Relaxed point defects in TaSi2 (I4/mmm)

Each is one defect in a periodic cell, named by the atoms that it adds and removes. Nearby atoms may have rearranged, and its site needn't be the most stable one. Unless it was free, the lattice is the bulk crystal's, which may come from another functional.

One interstitial H atom (HSi24Ta12), relaxed in r2SCAN with the lattice free:
37
Lattice="0 0 8.1301 -1.648 -8.1867 -4.065 3.2692 -22.9173 -16.2601" pbc="T T T"
Si 1.626 -30.945 -17.672
Si 1.626 -27.803 -17.631
Si 1.622 -31.081 -14.884
Si 1.602 -27.826 -14.911
Si 1.589 -24.541 -14.924
Ta 1.622 -31.091 -12.194
Ta 1.619 -27.815 -12.199
Ta 1.62 -24.541 -12.201
Ta 1.624 -21.27 -12.2
Si -0.011 -19.632 -10.834
Si 1.624 -24.541 -9.501
Si 1.628 -21.271 -9.501
Si 1.628 -17.996 -9.505
Si 1.63 -14.718 -9.504
Ta -0.01 -19.63 -8.141
Ta -0.006 -16.353 -8.14
Si 1.608 -21.259 -6.782
Si 1.627 -17.992 -6.771
Si 1.632 -14.717 -6.769
Si -0.01 -19.631 -5.439
Si -0.008 -16.353 -5.439
Si -0.008 -13.078 -5.436
Si -0.004 -9.807 -5.436
Ta 1.626 -17.995 -4.075
Ta 1.63 -14.719 -4.076
Si -0.007 -16.357 -2.706
Si 0.012 -13.09 -2.717
Si 0.032 -9.808 -2.729
Si 0.018 -6.523 -2.716
Ta -0.004 -13.078 -0.005
Ta 0 -9.808 -0.006
Ta 0.001 -6.534 -0.004
Ta -0.002 -3.257 0.001
Si -0.006 -6.545 2.694
Si -0.005 -3.404 2.654
H 0 -1.622 3.099
Si -0.001 -3.267 5.441
